Relaxed structures: SrZrO3/LaScO3 on KNbO3(001)

Each layer is strained to the substrate's lattice, and an alloy is one ordered cell. In a superlattice, the layers' middles were held while the interfaces relaxed.

A superlattice of the two layers (La11O72Sc11Sr13Zr13), relaxed in r2SCAN:
120
Lattice="5.652 0 0 0 5.652 0 0 -0.0659 49.9973" pbc="T T T"
O 3.982 1.166 0.376
O 4.5 3.978 0.376
La 5.601 2.593 2.042
O 2.334 2.954 2.047
La 2.866 5.444 2.047
O 0.509 0.149 2.058
O 3.986 1.158 3.674
O 4.495 3.979 3.673
Sc 5.647 -0.002 4.095
Sc 2.84 2.828 4.113
O 1.161 1.675 4.516
O 1.675 4.501 4.51
La 2.767 0.216 6.147
O 3.366 2.673 6.148
La 0.064 3.043 6.146
O 5.115 5.496 6.147
O 1.158 1.672 7.77
O 1.668 4.498 7.77
Sc 0 0 8.195
Sc 2.826 2.826 8.195
O 3.984 1.154 8.621
O 4.494 3.98 8.621
O 0.538 0.154 10.244
La 5.593 2.608 10.244
O 2.288 2.98 10.244
La 2.885 5.434 10.244
O 3.984 1.154 11.867
O 4.494 3.98 11.867
Sc 0 0 12.293
Sc 2.826 2.826 12.293
O 1.158 1.672 12.719
O 1.668 4.498 12.719
La 2.767 0.218 14.342
O 3.364 2.672 14.342
La 0.059 3.044 14.342
O 5.114 5.498 14.342
O 1.157 1.673 15.962
O 1.667 4.499 15.965
Sc 5.649 0.003 16.393
Sc 2.826 2.826 16.393
O 3.98 1.152 16.821
O 4.493 3.982 16.829
O 0.531 0.158 18.44
O 2.297 2.971 18.436
La 5.589 2.617 18.46
La 2.882 5.437 18.454
O 3.982 1.159 20.078
O 4.481 3.977 20.125
Sc 0.014 0.005 20.482
Sc 2.796 2.818 20.482
O 1.114 1.698 20.875
O 1.611 4.448 20.857
Sr 2.781 0.187 22.484
La 0.033 3.056 22.455
O 3.295 2.743 22.584
O 5.258 5.516 22.591
O 1.086 1.759 24.322
O 1.704 4.541 24.393
Zr 5.618 0.038 24.633
Zr 2.864 2.852 24.633
O 3.887 1.077 24.906
O 4.598 3.898 24.87
O 0.249 0.036 26.755
Sr 2.793 -0.035 26.786
Sr 0.033 2.806 26.782
O 2.586 2.844 26.754
O 4.582 1.736 28.761
O 3.91 4.555 28.752
Zr 0.015 -0.017 28.867
Zr 2.817 2.804 28.867
O 1.785 1.03 28.992
O 1.053 3.86 28.984
Sr 2.865 -0.037 30.991
O 5.515 -0.009 30.981
O 2.965 2.823 30.981
Sr 5.618 2.794 30.989
O 1.052 1.749 33.026
O 1.774 4.575 33.026
Zr 0 -0.025 33.099
Zr 2.826 2.801 33.099
O 3.878 1.027 33.171
O 4.6 3.853 33.171
O 0.116 -0.03 35.211
Sr 2.801 -0.03 35.211
Sr 0.025 2.796 35.211
O 2.71 2.796 35.211
Zr 0 -0.035 37.323
O 4.6 1.738 37.251
Zr 2.826 2.791 37.323
O 3.878 4.564 37.251
O 1.774 1.017 37.396
O 1.052 3.843 37.396
Sr 2.851 -0.041 39.436
O 5.536 -0.041 39.436
O 2.942 2.785 39.436
Sr 5.627 2.785 39.436
O 1.052 1.732 41.464
Zr 2.825 2.785 41.544
O 1.775 4.557 41.465
Zr 0.002 -0.041 41.557
O 3.881 1.012 41.624
O 4.596 3.838 41.626
Sr 2.788 -0.029 43.654
Sr 0.04 2.799 43.655
O 2.675 2.762 43.657
O 0.154 5.593 43.66
O 4.608 1.733 45.641
O 3.877 4.552 45.634
Zr 5.641 -0.044 45.798
Zr 2.843 2.78 45.754
O 1.754 1.034 45.896
O 1.088 3.857 45.893
Sr 2.857 -0.048 47.858
O 3.095 2.744 47.88
Sr 5.631 2.788 47.858
O 5.394 5.565 47.874
O 1.068 1.703 49.769
O 1.78 4.531 49.777
Zr 2.784 2.748 49.946
Sc 0.043 5.568 49.957
